Relaxed structures from a DFT study of the reaction MoO2Cl2 → MoO2Cl* + Cl* (dissociative adsorption) on bare Pt(111)

They can include metastable forms and reference structures, such as a clean host or a free molecule. Learned potentials proposed many of the starting structures, and made any amorphous part.

A slab (Pt64), relaxed in r2SCAN+rVV10 with the first 32 atoms held:
64
Lattice="11.1024 0 0 -5.5512 9.615 0 0 0 27.5" pbc="T T F"
Pt 0 1.603 6
Pt 2.776 1.603 6
Pt 5.551 1.603 6
Pt 8.327 1.603 6
Pt -1.388 4.006 6
Pt 1.388 4.006 6
Pt 4.163 4.006 6
Pt 6.939 4.006 6
Pt -2.776 6.41 6
Pt 0 6.41 6
Pt 2.776 6.41 6
Pt 5.551 6.41 6
Pt -4.163 8.814 6
Pt -1.388 8.814 6
Pt 1.388 8.814 6
Pt 4.163 8.814 6
Pt 1.388 0.801 8.266
Pt 4.163 0.801 8.266
Pt 6.939 0.801 8.266
Pt 9.715 0.801 8.266
Pt 0 3.205 8.266
Pt 2.776 3.205 8.266
Pt 5.551 3.205 8.266
Pt 8.327 3.205 8.266
Pt -1.388 5.609 8.266
Pt 1.388 5.609 8.266
Pt 4.163 5.609 8.266
Pt 6.939 5.609 8.266
Pt -2.776 8.012 8.266
Pt 0 8.012 8.266
Pt 2.776 8.012 8.266
Pt 5.551 8.012 8.266
Pt 0 0 10.51
Pt 2.776 0 10.51
Pt 5.551 0 10.509
Pt 8.327 0 10.509
Pt -1.388 2.404 10.509
Pt 1.388 2.404 10.509
Pt 4.163 2.404 10.509
Pt 6.939 2.403 10.509
Pt -2.775 4.807 10.509
Pt 0 4.807 10.51
Pt 2.775 4.807 10.509
Pt 5.551 4.807 10.51
Pt -4.163 7.211 10.509
Pt -1.388 7.211 10.51
Pt 1.388 7.211 10.509
Pt 4.163 7.211 10.509
Pt 0 1.602 12.789
Pt 2.775 1.602 12.789
Pt 5.552 1.602 12.789
Pt 8.327 1.602 12.789
Pt -1.388 4.006 12.789
Pt 1.388 4.005 12.789
Pt 4.164 4.005 12.789
Pt 6.94 4.005 12.789
Pt -2.775 6.409 12.789
Pt 0 6.409 12.789
Pt 2.776 6.409 12.789
Pt 5.551 6.409 12.789
Pt -4.163 8.813 12.789
Pt -1.387 8.813 12.789
Pt 1.388 8.813 12.789
Pt 4.163 8.813 12.789

A slab (Cl2MoO2Pt64), relaxed in r2SCAN+rVV10 with the first 32 atoms held:
69
Lattice="11.1024 0 0 -5.5512 9.615 0 0 0 27.5" pbc="T T F"
Pt 0 1.603 6
Pt 2.776 1.603 6
Pt 5.551 1.603 6
Pt 8.327 1.603 6
Pt -1.388 4.006 6
Pt 1.388 4.006 6
Pt 4.163 4.006 6
Pt 6.939 4.006 6
Pt -2.776 6.41 6
Pt 0 6.41 6
Pt 2.776 6.41 6
Pt 5.551 6.41 6
Pt -4.163 8.814 6
Pt -1.388 8.814 6
Pt 1.388 8.814 6
Pt 4.163 8.814 6
Pt 1.388 0.801 8.266
Pt 4.163 0.801 8.266
Pt 6.939 0.801 8.266
Pt 9.715 0.801 8.266
Pt 0 3.205 8.266
Pt 2.776 3.205 8.266
Pt 5.551 3.205 8.266
Pt 8.327 3.205 8.266
Pt -1.388 5.609 8.266
Pt 1.388 5.609 8.266
Pt 4.163 5.609 8.266
Pt 6.939 5.609 8.266
Pt -2.776 8.012 8.266
Pt 0 8.012 8.266
Pt 2.776 8.012 8.266
Pt 5.551 8.012 8.266
Pt 0.002 0.008 10.546
Pt 2.749 0.012 10.536
Pt 5.554 0.027 10.486
Pt 8.358 0.009 10.533
Pt -1.389 2.421 10.494
Pt 1.397 2.424 10.5
Pt 4.175 2.429 10.498
Pt 6.94 2.427 10.493
Pt -2.773 4.834 10.517
Pt 0.005 4.829 10.501
Pt 2.783 4.826 10.498
Pt 5.556 4.857 10.529
Pt -1.404 7.23 10.541
Pt 1.393 7.238 10.498
Pt 4.179 7.234 10.53
Pt -4.159 7.235 10.566
Pt 0.012 1.699 12.767
Pt 2.818 1.708 12.795
Pt 5.563 1.658 12.804
Pt 8.315 1.682 12.793
Pt -1.36 4.034 12.777
Pt 4.166 4.037 12.802
Pt 6.938 4.012 12.78
Pt 1.402 4.061 12.797
Pt 2.757 6.434 12.774
Pt 0.036 6.454 12.784
Pt -1.32 8.893 12.784
Pt 1.355 8.869 12.789
Pt 4.075 8.909 12.841
Pt -2.723 6.429 12.851
Pt 5.538 6.368 12.867
Pt -4.05 8.961 12.855
Mo 5.621 7.705 14.969
O 4.124 8.608 14.956
O -4.25 8.95 14.97
Cl -2.91 6.218 15.145
Cl 5.32 6.451 16.823

A slab (Cl2MoO2Pt64), relaxed in r2SCAN+rVV10 with the first 32 atoms held:
69
Lattice="11.1024 0 0 -5.5512 9.615 0 0 0 27.5" pbc="T T F"
Pt 0 1.603 6
Pt 2.776 1.603 6
Pt 5.551 1.603 6
Pt 8.327 1.603 6
Pt -1.388 4.006 6
Pt 1.388 4.006 6
Pt 4.163 4.006 6
Pt 6.939 4.006 6
Pt -2.776 6.41 6
Pt 0 6.41 6
Pt 2.776 6.41 6
Pt 5.551 6.41 6
Pt -4.163 8.814 6
Pt -1.388 8.814 6
Pt 1.388 8.814 6
Pt 4.163 8.814 6
Pt 1.388 0.801 8.266
Pt 4.163 0.801 8.266
Pt 6.939 0.801 8.266
Pt 9.715 0.801 8.266
Pt 0 3.205 8.266
Pt 2.776 3.205 8.266
Pt 5.551 3.205 8.266
Pt 8.327 3.205 8.266
Pt -1.388 5.609 8.266
Pt 1.388 5.609 8.266
Pt 4.163 5.609 8.266
Pt 6.939 5.609 8.266
Pt -2.776 8.012 8.266
Pt 0 8.012 8.266
Pt 2.776 8.012 8.266
Pt 5.551 8.012 8.266
Pt 2.758 0.021 10.516
Pt 5.536 0.036 10.521
Pt 8.306 0.013 10.502
Pt 11.081 0.014 10.504
Pt 1.388 2.41 10.538
Pt 6.905 2.415 10.535
Pt 9.693 2.421 10.496
Pt -0.018 4.827 10.484
Pt 2.781 4.82 10.528
Pt 8.292 4.815 10.519
Pt -1.403 7.23 10.491
Pt 1.365 7.23 10.499
Pt 4.144 7.227 10.503
Pt 6.924 7.223 10.494
Pt 4.147 2.422 10.556
Pt 5.54 4.81 10.565
Pt -0.081 1.633 12.792
Pt 2.646 1.621 12.842
Pt 8.305 1.613 12.778
Pt -1.406 4.052 12.774
Pt 1.292 4.076 12.78
Pt -2.805 6.469 12.779
Pt -0.044 6.453 12.798
Pt 2.704 6.501 12.796
Pt 5.507 6.5 12.782
Pt -4.225 8.829 12.782
Pt -1.419 8.814 12.774
Pt 1.347 8.834 12.805
Pt 4.114 8.858 12.803
Pt 5.55 1.58 12.872
Pt 6.942 4.057 12.854
Pt 4.06 4.151 12.852
O 2.949 1.476 14.972
Mo 4.482 2.31 14.993
O 4.028 3.999 14.99
Cl 7.065 3.794 15.146
Cl 5.415 1.437 16.852

A slab (Cl2MoO2Pt64), relaxed in r2SCAN+rVV10 with the first 32 atoms held:
69
Lattice="11.1024 0 0 -5.5512 9.615 0 0 0 27.5" pbc="T T F"
Pt 0 1.602 6
Pt 2.776 1.602 6
Pt 5.551 1.602 6
Pt 8.327 1.602 6
Pt -1.388 4.006 6
Pt 1.388 4.006 6
Pt 4.163 4.006 6
Pt 6.939 4.006 6
Pt -2.776 6.41 6
Pt 0 6.41 6
Pt 2.776 6.41 6
Pt 5.551 6.41 6
Pt -4.163 8.814 6
Pt -1.388 8.814 6
Pt 1.388 8.814 6
Pt 4.163 8.814 6
Pt 1.388 0.801 8.266
Pt 4.163 0.801 8.266
Pt 6.939 0.801 8.266
Pt 9.715 0.801 8.266
Pt 0 3.205 8.266
Pt 2.776 3.205 8.266
Pt 5.551 3.205 8.266
Pt 8.327 3.205 8.266
Pt -1.388 5.609 8.266
Pt 1.388 5.609 8.266
Pt 4.163 5.609 8.266
Pt 6.939 5.609 8.266
Pt -2.776 8.012 8.266
Pt 0 8.012 8.266
Pt 2.776 8.012 8.266
Pt 5.551 8.012 8.266
Pt -0.001 0.015 10.496
Pt 2.783 0.019 10.495
Pt 5.548 0.014 10.491
Pt 8.317 0.01 10.494
Pt -1.392 2.418 10.502
Pt 1.389 2.415 10.497
Pt 4.163 2.443 10.524
Pt 6.93 2.427 10.52
Pt -0.004 4.824 10.498
Pt 2.785 4.821 10.537
Pt 8.3 4.813 10.543
Pt -1.389 7.227 10.485
Pt 1.413 7.21 10.541
Pt 6.92 7.221 10.51
Pt 5.545 4.834 10.574
Pt 4.162 7.213 10.551
Pt -0.007 1.637 12.792
Pt 2.761 1.617 12.795
Pt 5.528 1.588 12.777
Pt 8.33 1.615 12.777
Pt -1.375 4.031 12.787
Pt 1.345 4.009 12.773
Pt -0.052 6.445 12.789
Pt -2.746 6.468 12.774
Pt -1.399 8.847 12.797
Pt -4.151 8.886 12.772
Pt 1.356 8.871 12.795
Pt 4.152 8.891 12.769
Pt 4.13 3.967 12.88
Pt 6.968 4.011 12.862
Pt 2.678 6.482 12.851
Pt 5.594 6.503 12.87
O 2.769 6.066 14.901
Mo 4.21 5.059 15.102
Cl 6.664 3.852 15.172
Cl 5.65 6.919 15.368
O 3.883 4.037 16.39

A slab (Cl2MoO2Pt64), relaxed in r2SCAN+rVV10 with the first 32 atoms held:
69
Lattice="11.1024 0 0 -5.5512 9.615 0 0 0 27.5" pbc="T T F"
Pt 0 1.603 6
Pt 2.776 1.603 6
Pt 5.551 1.603 6
Pt 8.327 1.603 6
Pt -1.388 4.006 6
Pt 1.388 4.006 6
Pt 4.163 4.006 6
Pt 6.939 4.006 6
Pt -2.776 6.41 6
Pt 0 6.41 6
Pt 2.776 6.41 6
Pt 5.551 6.41 6
Pt -4.163 8.814 6
Pt -1.388 8.814 6
Pt 1.388 8.814 6
Pt 4.163 8.814 6
Pt 1.388 0.801 8.266
Pt 4.163 0.801 8.266
Pt 6.939 0.801 8.266
Pt 9.715 0.801 8.266
Pt 0 3.205 8.266
Pt 2.776 3.205 8.266
Pt 5.551 3.205 8.266
Pt 8.327 3.205 8.266
Pt -1.388 5.609 8.266
Pt 1.388 5.609 8.266
Pt 4.163 5.609 8.266
Pt 6.939 5.609 8.266
Pt -2.776 8.012 8.266
Pt 0 8.012 8.266
Pt 2.776 8.012 8.266
Pt 5.551 8.012 8.266
Pt 0.019 0 10.508
Pt 5.569 0.009 10.504
Pt -1.386 2.41 10.537
Pt 1.415 2.411 10.5
Pt 4.19 2.401 10.502
Pt 6.945 2.398 10.52
Pt -2.764 4.79 10.542
Pt -0.011 4.793 10.542
Pt 2.796 4.81 10.491
Pt 5.58 4.834 10.534
Pt -4.145 7.214 10.508
Pt -1.363 7.216 10.501
Pt 1.404 7.223 10.493
Pt 4.181 7.221 10.508
Pt -2.78 9.603 10.543
Pt 8.371 0.013 10.56
Pt 0.062 1.631 12.746
Pt 2.84 1.635 12.808
Pt 5.556 1.583 12.84
Pt 6.941 3.949 12.844
Pt 1.481 4.018 12.803
Pt 4.184 3.972 12.799
Pt 5.595 6.293 12.779
Pt -2.708 6.41 12.753
Pt 0.067 6.447 12.803
Pt 2.795 6.404 12.76
Pt -1.312 8.821 12.81
Pt 1.378 8.813 12.809
Pt -4.024 8.873 12.795
Pt 4.094 8.884 12.791
Pt 8.31 1.611 12.875
Pt -1.239 4.068 12.878
Cl 5.578 8.021 14.549
Mo 8.272 2.965 15.047
O -1.317 3.851 15.037
Cl 6.651 4.271 15.983
O 8.385 1.621 16.053

A slab (Cl2MoO2Pt64), relaxed in r2SCAN+rVV10 with the first 32 atoms held:
69
Lattice="11.1024 0 0 -5.5512 9.615 0 0 0 27.5" pbc="T T F"
Pt 0 1.603 6
Pt 2.776 1.603 6
Pt 5.551 1.603 6
Pt 8.327 1.603 6
Pt -1.388 4.006 6
Pt 1.388 4.006 6
Pt 4.163 4.006 6
Pt 6.939 4.006 6
Pt -2.776 6.41 6
Pt 0 6.41 6
Pt 2.776 6.41 6
Pt 5.551 6.41 6
Pt -4.163 8.814 6
Pt -1.388 8.814 6
Pt 1.388 8.814 6
Pt 4.163 8.814 6
Pt 1.388 0.801 8.266
Pt 4.163 0.801 8.266
Pt 6.939 0.801 8.266
Pt 9.715 0.801 8.266
Pt 0 3.205 8.266
Pt 2.776 3.205 8.266
Pt 5.551 3.205 8.266
Pt 8.327 3.205 8.266
Pt -1.388 5.609 8.266
Pt 1.388 5.609 8.266
Pt 4.163 5.609 8.266
Pt 6.939 5.609 8.266
Pt -2.776 8.012 8.266
Pt 0 8.012 8.266
Pt 2.776 8.012 8.266
Pt 5.551 8.012 8.266
Pt -0.005 0.031 10.523
Pt 2.773 0.002 10.502
Pt 5.55 0.035 10.546
Pt 8.324 0.002 10.496
Pt -1.379 2.428 10.543
Pt 1.375 2.418 10.522
Pt 4.16 2.414 10.513
Pt 6.938 2.412 10.512
Pt -0.017 4.821 10.53
Pt 2.784 4.798 10.536
Pt 5.546 4.82 10.503
Pt -4.165 7.224 10.494
Pt -1.388 7.221 10.502
Pt 1.38 7.213 10.492
Pt 4.153 7.226 10.498
Pt 8.32 4.797 10.574
Pt 5.549 1.499 12.797
Pt 2.762 1.598 12.765
Pt 8.34 1.59 12.758
Pt 1.348 4.04 12.821
Pt 4.049 4.082 12.791
Pt 6.987 4.091 12.777
Pt -2.789 6.505 12.803
Pt 0.004 6.476 12.804
Pt 2.743 6.458 12.8
Pt 5.532 6.467 12.768
Pt -4.172 8.816 12.811
Pt -1.415 8.806 12.809
Pt 1.41 8.795 12.802
Pt 4.161 8.816 12.8
Pt 0.032 1.541 12.865
Pt -1.404 4.112 12.891
Cl 5.546 3.21 14.562
O -1.344 4.105 14.999
Mo -0.391 2.613 15.057
O 1.068 2.918 15.827
Cl 9.535 1.062 16.201

A slab (Cl2MoO2Pt64), relaxed in r2SCAN+rVV10 with the first 32 atoms held:
69
Lattice="11.1024 0 0 -5.5512 9.615 0 0 0 27.5" pbc="T T F"
Pt 0 1.603 6
Pt 2.776 1.603 6
Pt 5.551 1.603 6
Pt 8.327 1.603 6
Pt -1.388 4.006 6
Pt 1.388 4.006 6
Pt 4.163 4.006 6
Pt 6.939 4.006 6
Pt -2.776 6.41 6
Pt 0 6.41 6
Pt 2.776 6.41 6
Pt 5.551 6.41 6
Pt -4.163 8.814 6
Pt -1.388 8.814 6
Pt 1.388 8.814 6
Pt 4.163 8.814 6
Pt 1.388 0.801 8.266
Pt 4.163 0.801 8.266
Pt 6.939 0.801 8.266
Pt 9.715 0.801 8.266
Pt 0 3.205 8.266
Pt 2.776 3.205 8.266
Pt 5.551 3.205 8.266
Pt 8.327 3.205 8.266
Pt -1.388 5.609 8.266
Pt 1.388 5.609 8.266
Pt 4.163 5.609 8.266
Pt 6.939 5.609 8.266
Pt -2.776 8.012 8.266
Pt 0 8.012 8.266
Pt 2.776 8.012 8.266
Pt 5.551 8.012 8.266
Pt 2.765 0.011 10.504
Pt 5.552 0.01 10.537
Pt 8.309 0.001 10.521
Pt 11.079 0.005 10.502
Pt 1.371 2.417 10.494
Pt 4.175 2.383 10.543
Pt 9.686 2.4 10.495
Pt -0.01 4.827 10.496
Pt 2.75 4.823 10.492
Pt 5.531 4.806 10.516
Pt 8.308 4.811 10.505
Pt -1.426 7.207 10.534
Pt 4.17 7.202 10.547
Pt 6.923 7.211 10.513
Pt 1.372 7.252 10.52
Pt 6.923 2.421 10.577
Pt -0.031 1.619 12.796
Pt 2.664 1.628 12.807
Pt 8.355 1.56 12.841
Pt 6.917 3.907 12.777
Pt -1.391 3.996 12.753
Pt 1.328 4.02 12.805
Pt 4.048 4.036 12.769
Pt 0.01 6.432 12.797
Pt 2.697 6.413 12.808
Pt -2.705 6.474 12.787
Pt 5.418 6.471 12.797
Pt 4.139 8.841 12.826
Pt -4.203 8.854 12.768
Pt -1.425 8.852 12.786
Pt 5.375 1.647 12.894
Pt 1.377 8.803 12.884
Cl 6.907 5.592 14.559
Mo 6.976 0.51 15.048
O 5.485 1.436 15.044
Cl 8.646 1.809 15.91
O 1.296 8.822 16.103

A slab (Cl2MoO2Pt64), relaxed in r2SCAN+rVV10 with the first 32 atoms held:
69
Lattice="11.1024 0 0 -5.5512 9.615 0 0 0 27.5" pbc="T T F"
Pt 0 1.602 6
Pt 2.776 1.602 6
Pt 5.551 1.602 6
Pt 8.327 1.602 6
Pt -1.388 4.006 6
Pt 1.388 4.006 6
Pt 4.163 4.006 6
Pt 6.939 4.006 6
Pt -2.776 6.41 6
Pt 0 6.41 6
Pt 2.776 6.41 6
Pt 5.551 6.41 6
Pt -4.163 8.814 6
Pt -1.388 8.814 6
Pt 1.388 8.814 6
Pt 4.163 8.814 6
Pt 1.388 0.801 8.266
Pt 4.163 0.801 8.266
Pt 6.939 0.801 8.266
Pt 9.715 0.801 8.266
Pt 0 3.205 8.266
Pt 2.776 3.205 8.266
Pt 5.551 3.205 8.266
Pt 8.327 3.205 8.266
Pt -1.388 5.609 8.266
Pt 1.388 5.609 8.266
Pt 4.163 5.609 8.266
Pt 6.939 5.609 8.266
Pt -2.776 8.012 8.266
Pt 0 8.012 8.266
Pt 2.776 8.012 8.266
Pt 5.551 8.012 8.266
Pt -1.387 2.411 10.501
Pt 1.383 2.411 10.494
Pt 4.167 2.405 10.51
Pt 6.941 2.404 10.512
Pt 0.001 4.82 10.499
Pt 2.799 4.804 10.538
Pt 5.548 4.806 10.508
Pt 8.303 4.796 10.544
Pt -4.155 7.212 10.497
Pt -1.38 7.213 10.501
Pt 1.378 7.218 10.518
Pt 4.153 7.227 10.531
Pt -2.769 9.614 10.493
Pt 5.535 9.609 10.518
Pt 5.567 0.026 10.553
Pt 2.783 9.598 10.551
Pt 5.533 1.499 12.785
Pt 0.005 1.619 12.785
Pt 2.733 1.592 12.759
Pt 8.357 1.614 12.775
Pt -1.349 4.015 12.806
Pt 1.342 4.019 12.8
Pt 4.055 4.075 12.793
Pt 7.04 4.073 12.793
Pt -2.75 6.449 12.804
Pt -0.02 6.4 12.819
Pt 2.73 6.431 12.816
Pt 5.562 6.437 12.75
Pt -4.151 8.82 12.779
Pt -1.42 8.784 12.807
Pt 1.342 8.783 12.876
Pt 4.18 8.825 12.919
Cl 5.544 3.216 14.544
Mo 2.294 8.794 15.173
Cl 4.61 8.765 15.474
O 7.261 0.582 15.909
O 1.655 7.454 15.972
